Relaxed crystal structures

SnS2 (P42/nmc), relaxed in r2SCAN+rVV10:
{"group": "P4_2/nmc", "origin": 2, "cell": {"a": 3.758, "c": 10.961}, "sites": [["Sn", "2a", 0.75, 0.25, 0.75], ["S", "4d", 0.25, 0.25, 0.1115]]}

SiSe2 (P42/nmc), relaxed in r2SCAN+rVV10:
{"group": "P4_2/nmc", "origin": 2, "cell": {"a": 3.564, "c": 11.565}, "sites": [["Si", "2a", 0.75, 0.25, 0.75], ["Se", "4d", 0.25, 0.25, 0.1241]]}
